Relaxed crystal structures

Bi3MgZn2O8 (P-1), relaxed in r2SCAN:
{"group": "P-1", "cell": {"a": 5.295, "b": 6.393, "c": 6.637, "alpha": 100.73, "beta": 112.01, "gamma": 91.09}, "sites": [["Bi", "1a", 0, 0, 0], ["Bi", "2i", 0.2912, 0.6856, 0.5717], ["Mg", "1c", 0, 0.5, 0], ["Zn", "2i", 0.3809, 0.2423, 0.8349], ["O", "2i", 0.1342, 0.4554, 0.71], ["O", "2i", 0.1677, 0.9511, 0.7309], ["O", "2i", 0.2666, 0.7705, 0.1733], ["O", "2i", 0.3004, 0.2943, 0.1138]]}

NaBiMo2O6 (Fm-3m), relaxed in r2SCAN:
{"group": "Fm-3m", "cell": {"a": 7.888}, "sites": [["Na", "4a", 0, 0, 0], ["Bi", "4b", 0.5, 0.5, 0.5], ["Mo", "8c", 0.25, 0.25, 0.25], ["O", "24d", 0, 0.25, 0.25]]}

Y2BiThO4 (P4/mmm), relaxed in r2SCAN:
{"group": "P4/mmm", "cell": {"a": 3.905, "c": 9.561}, "sites": [["Th", "1a", 0, 0, 0], ["Bi", "1b", 0, 0, 0.5], ["Y", "2h", 0.5, 0.5, 0.2627], ["O", "4i", 0, 0.5, 0.1471]]}

Nd2BiHfO4 (P4/mmm), relaxed in r2SCAN:
{"group": "P4/mmm", "cell": {"a": 3.789, "c": 9.722}, "sites": [["Nd", "2g", 0, 0, 0.2411], ["Bi", "1c", 0.5, 0.5, 0], ["Hf", "1d", 0.5, 0.5, 0.5], ["O", "4i", 0, 0.5, 0.3735]]}

Er2BiThO4 (P4/mmm), relaxed in r2SCAN:
{"group": "P4/mmm", "cell": {"a": 3.877, "c": 9.479}, "sites": [["Th", "1a", 0, 0, 0], ["Bi", "1b", 0, 0, 0.5], ["Er", "2h", 0.5, 0.5, 0.2631], ["O", "4i", 0, 0.5, 0.1492]]}

Y6Bi2O6Te (I4/mmm), relaxed in r2SCAN:
{"group": "I4/mmm", "cell": {"a": 3.887, "c": 39.438}, "sites": [["Te", "2a", 0, 0, 0], ["Bi", "4e", 0, 0, 0.3353], ["Y", "4e", 0, 0, 0.4484], ["Y", "4e", 0, 0, 0.1071], ["Y", "4e", 0, 0, 0.2223], ["O", "8g", 0, 0.5, 0.0794], ["O", "4d", 0, 0.5, 0.25]]}

Ho8Bi3O8Te (P4/mmm), relaxed in r2SCAN:
{"group": "P4/mmm", "cell": {"a": 3.851, "c": 26.276}, "sites": [["Te", "1a", 0, 0, 0], ["Bi", "1b", 0, 0, 0.5], ["Bi", "2h", 0.5, 0.5, 0.2457], ["Ho", "2h", 0.5, 0.5, 0.0769], ["Ho", "2g", 0, 0, 0.1598], ["Ho", "2g", 0, 0, 0.3315], ["Ho", "2h", 0.5, 0.5, 0.4142], ["O", "4i", 0, 0.5, 0.1185], ["O", "4i", 0, 0.5, 0.3729]]}

Ho8Bi3O8Te (C2/m), relaxed in r2SCAN:
{"group": "C2/m", "cell": {"a": 13.708, "b": 3.904, "c": 15.23, "beta": 106.62}, "sites": [["Te", "2a", 0, 0, 0], ["Bi", "2c", 0, 0, 0.5], ["Bi", "4i", -0.0056, 0, 0.2642], ["Ho", "4i", 0.3304, 0, 0.086], ["Ho", "4i", 0.3247, 0, 0.33], ["Ho", "4i", 0.3341, 0, 0.5825], ["Ho", "4i", 0.3411, 0, 0.8368], ["O", "4i", 0.239, 0, 0.1829], ["O", "4i", 0.2472, 0, 0.4368], ["O", "4i", 0.2568, 0, 0.6909], ["O", "4i", 0.2511, 0, 0.9379]]}

Ho8Bi3O8Te (P-3m1), relaxed in r2SCAN:
{"group": "P-3m1", "cell": {"a": 3.798, "c": 30.332}, "sites": [["Te", "1a", 0, 0, 0], ["Bi", "1b", 0, 0, 0.5], ["Bi", "2c", 0, 0, 0.2462], ["Ho", "2d", "1/3", "2/3", 0.0729], ["Ho", "2d", "1/3", "2/3", 0.3267], ["Ho", "2d", "1/3", "2/3", 0.5803], ["Ho", "2d", "1/3", "2/3", 0.8342], ["O", "2d", "1/3", "2/3", 0.1477], ["O", "2d", "1/3", "2/3", 0.4016], ["O", "2d", "1/3", "2/3", 0.6553], ["O", "2d", "1/3", "2/3", 0.9089]]}
